Relaxed point defects in TlGeIO6 (P312)

Each is one defect in a periodic cell, named by the atoms that it adds and removes. Nearby atoms may have rearranged, and its site needn't be the most stable one. Unless it was free, the lattice is the bulk crystal's, which may come from another functional.

One interstitial H atom (Ge8HI8O48Tl8, charge +1), loosely relaxed in r2SCAN:
73
Lattice="-5.0384 -8.7268 0 -10.0769 0 0 0 0 -12.7312" pbc="T T T"
O -14.126 -7.05 -10.674
O -11.584 -6.012 -10.687
O -6.528 -2.708 -10.681
O -9.113 -1.683 -10.651
O -12.012 -8.708 -10.583
O -6.922 -8.72 -10.63
O -9.076 -7.094 -10.614
O -6.607 -6.028 -10.63
O -9.439 -4.366 -10.634
O -4.413 -4.336 -10.635
O -11.607 -2.73 -10.618
O -4.05 -1.66 -10.629
I -7.52 -7.291 -9.557
I -12.569 -7.182 -9.648
Ge -10.014 -5.83 -9.558
Ge -5.046 -5.784 -9.582
I -10.056 -2.936 -9.573
I -5 -2.89 -9.568
Ge -7.532 -1.528 -9.628
Ge -2.479 -1.457 -9.553
H -14.303 -8.705 -8.536
O -13.308 -8.724 -8.496
O -8.101 -8.722 -8.476
O -11.076 -7.098 -8.522
O -5.936 -7.099 -8.523
O -8.472 -6.064 -8.469
O -13.518 -6.006 -8.541
O -10.646 -4.375 -8.496
O -5.623 -4.326 -8.502
O -8.492 -2.738 -8.526
O -3.474 -2.69 -8.475
O -10.952 -1.655 -8.51
O -5.996 -1.648 -8.526
Tl -7.553 -4.357 -6.331
Tl -2.518 -4.36 -6.314
Tl -5.016 -0.007 -6.308
Tl -0.13 0 -6.026
O -12.019 -8.711 -4.24
O -6.99 -8.712 -4.223
O -9.12 -7.068 -4.23
O -4.086 -7.076 -4.226
O -11.67 -6.034 -4.231
O -6.623 -6.047 -4.237
O -4.459 -4.351 -4.24
O -9.499 -4.344 -4.239
O -6.604 -2.703 -4.235
O -1.556 -2.689 -4.243
O -9.148 -1.661 -4.231
O -4.106 -1.67 -4.238
I -12.607 -7.275 -3.158
I -7.582 -7.263 -3.152
Ge -10.097 -5.813 -3.169
Ge -5.055 -5.816 -3.16
I -10.094 -2.91 -3.165
I -5.057 -2.91 -3.173
Ge -7.57 -1.452 -3.16
Ge -2.543 -1.457 -3.156
O -13.205 -8.712 -2.09
O -8.171 -8.709 -2.086
O -11.063 -7.066 -2.093
O -6.034 -7.066 -2.086
O -8.527 -6.026 -2.091
O -3.485 -6.038 -2.094
O -10.694 -4.347 -2.099
O -5.651 -4.347 -2.099
O -8.551 -2.703 -2.096
O -3.511 -2.708 -2.099
O -6.002 -1.676 -2.096
O -0.969 -1.675 -2.092
Tl -2.533 -4.322 -0.06
Tl -0.019 -0.013 -0.063
Tl -7.552 -4.371 -0.036
Tl -5.027 -0.009 -0.044

One interstitial H atom (Ge8HI8O48Tl8, charge -1), loosely relaxed in r2SCAN:
73
Lattice="-5.0384 -8.7268 0 -10.0769 0 0 0 0 -12.7312" pbc="T T T"
Tl -10.076 -8.712 -12.583
Tl -5.039 -8.664 -12.609
Tl -7.602 -4.353 -12.58
O -4.087 -4.961 -10.785
H -3.14 -5.133 -10.673
O -6.817 -2.696 -10.733
O -9.086 -6.996 -10.578
O -9.637 -4.34 -10.606
O -6.911 -8.621 -10.495
O -11.729 -6.127 -10.515
O -6.555 -6.008 -10.525
O -1.686 -2.682 -10.535
O -9.297 -1.646 -10.536
O -4.098 -1.332 -10.542
O -6.942 -0.074 -10.524
O -14.192 -7.434 -10.323
I -5.024 -2.892 -9.642
Ge -7.641 -1.596 -9.56
I -7.557 -7.186 -9.468
Ge -10.132 -5.816 -9.503
I -10.217 -2.913 -9.498
Ge -2.593 -1.341 -9.469
I -12.569 -7.437 -9.399
Ge -4.954 -5.933 -9.44
O -8.646 -2.805 -8.466
O -6.08 -1.844 -8.494
O -8.18 -8.582 -8.384
O -10.971 -7.16 -8.421
O -6.05 -7.061 -8.354
O -8.534 -5.925 -8.448
O -5.46 -4.484 -8.435
O -10.811 -4.376 -8.446
O -3.536 -2.536 -8.399
O -1.008 -1.656 -8.402
O -13.47 -6.194 -8.325
O -8.053 -0.16 -8.333
Tl -7.348 -4.338 -6.522
Tl -2.671 -4.252 -6.48
Tl -5.065 -0.182 -6.45
Tl -10.066 -0.003 -6.397
O -11.981 -8.704 -4.282
O -6.942 -8.717 -4.304
O -14.132 -7.062 -4.273
O -9.084 -7.083 -4.325
O -11.636 -6.024 -4.318
O -6.585 -6.035 -4.303
O -9.444 -4.334 -4.314
O -4.436 -4.338 -4.262
O -11.594 -2.696 -4.303
O -6.569 -2.694 -4.251
O -4.077 -1.682 -4.261
O -9.099 -1.647 -4.288
Ge -10.049 -5.819 -3.273
I -12.575 -7.252 -3.23
I -7.544 -7.271 -3.243
Ge -5.033 -5.811 -3.208
I -10.041 -2.899 -3.245
I -5.034 -2.909 -3.185
Ge -2.491 -1.452 -3.224
Ge -7.537 -1.434 -3.193
O -13.179 -8.685 -2.151
O -8.139 -8.71 -2.171
O -5.998 -7.079 -2.167
O -11.027 -7.049 -2.175
O -13.517 -6.004 -2.157
O -8.489 -6.029 -2.191
O -10.646 -4.349 -2.192
O -11.003 -1.682 -2.154
O -5.625 -4.347 -2.118
O -8.514 -2.699 -2.149
O -3.463 -2.709 -2.141
O -5.963 -1.659 -2.117
Tl -12.448 -4.264 -0.268

One interstitial H atom (Ge8HI8O48Tl8, atomic moments summing to 0.9 μB), loosely relaxed in r2SCAN:
73
Lattice="-5.0384 -8.7268 0 -10.0769 0 0 0 0 -12.7312" pbc="T T T"
Tl -15.068 -8.69 -12.714
Tl -10.127 -8.72 -12.68
Tl -7.553 -4.347 -12.728
O -4.037 -6.936 -10.733
O -11.546 -6.071 -10.679
O -6.578 -6.005 -10.665
O -9.484 -4.416 -10.698
O -4.397 -4.264 -10.672
O -6.518 -2.695 -10.695
O -9.131 -1.742 -10.701
O -6.869 -8.715 -10.648
O -9.024 -7.111 -10.628
O -11.631 -2.742 -10.648
O -4.042 -1.597 -10.63
O -7.008 -0.058 -10.638
I -7.464 -7.273 -9.582
I -12.568 -7.191 -9.599
Ge -9.994 -5.864 -9.559
Ge -4.994 -5.744 -9.621
I -10.061 -2.982 -9.629
I -4.995 -2.849 -9.59
Ge -7.559 -1.532 -9.627
Ge -2.455 -1.441 -9.572
O -5.898 -7.068 -8.557
O -5.631 -4.291 -8.554
O -8.472 -2.894 -8.634
O -10.921 -1.675 -8.55
O -8.046 -8.7 -8.487
O -10.939 -7.039 -8.46
O -8.4 -6.026 -8.516
O -3.45 -5.853 -8.543
O -10.659 -4.381 -8.535
O -3.462 -2.66 -8.493
O -5.991 -1.647 -8.532
H -9.317 -0.356 -8.515
O -8.358 -0.319 -8.377
Tl -10.055 -8.71 -6.409
Tl -2.514 -4.354 -6.415
Tl -7.541 -4.334 -6.399
Tl -5.204 -8.671 -6.062
O -12.027 -8.698 -4.233
O -6.999 -8.7 -4.187
O -9.131 -7.058 -4.204
O -4.104 -7.066 -4.212
O -11.684 -6.014 -4.222
O -6.64 -6.037 -4.207
O -9.505 -4.328 -4.217
O -4.471 -4.341 -4.213
O -6.615 -2.701 -4.216
O -1.572 -2.681 -4.208
O -4.122 -1.657 -4.204
O -9.168 -1.643 -4.211
I -12.62 -7.26 -3.157
Ge -10.109 -5.797 -3.155
Ge -7.58 -1.443 -3.155
I -7.597 -7.255 -3.118
Ge -5.068 -5.807 -3.138
I -10.104 -2.896 -3.14
I -5.071 -2.9 -3.146
Ge -2.558 -1.447 -3.122
O -13.216 -8.701 -2.098
O -8.192 -8.698 -2.06
O -11.077 -7.059 -2.092
O -6.047 -7.054 -2.06
O -8.545 -6.014 -2.067
O -3.494 -6.031 -2.081
O -10.704 -4.335 -2.077
O -5.662 -4.34 -2.073
O -8.557 -2.692 -2.084
O -3.527 -2.703 -2.07
O -6.018 -1.665 -2.075
O -0.981 -1.666 -2.065
Tl -12.6 -4.388 0.001
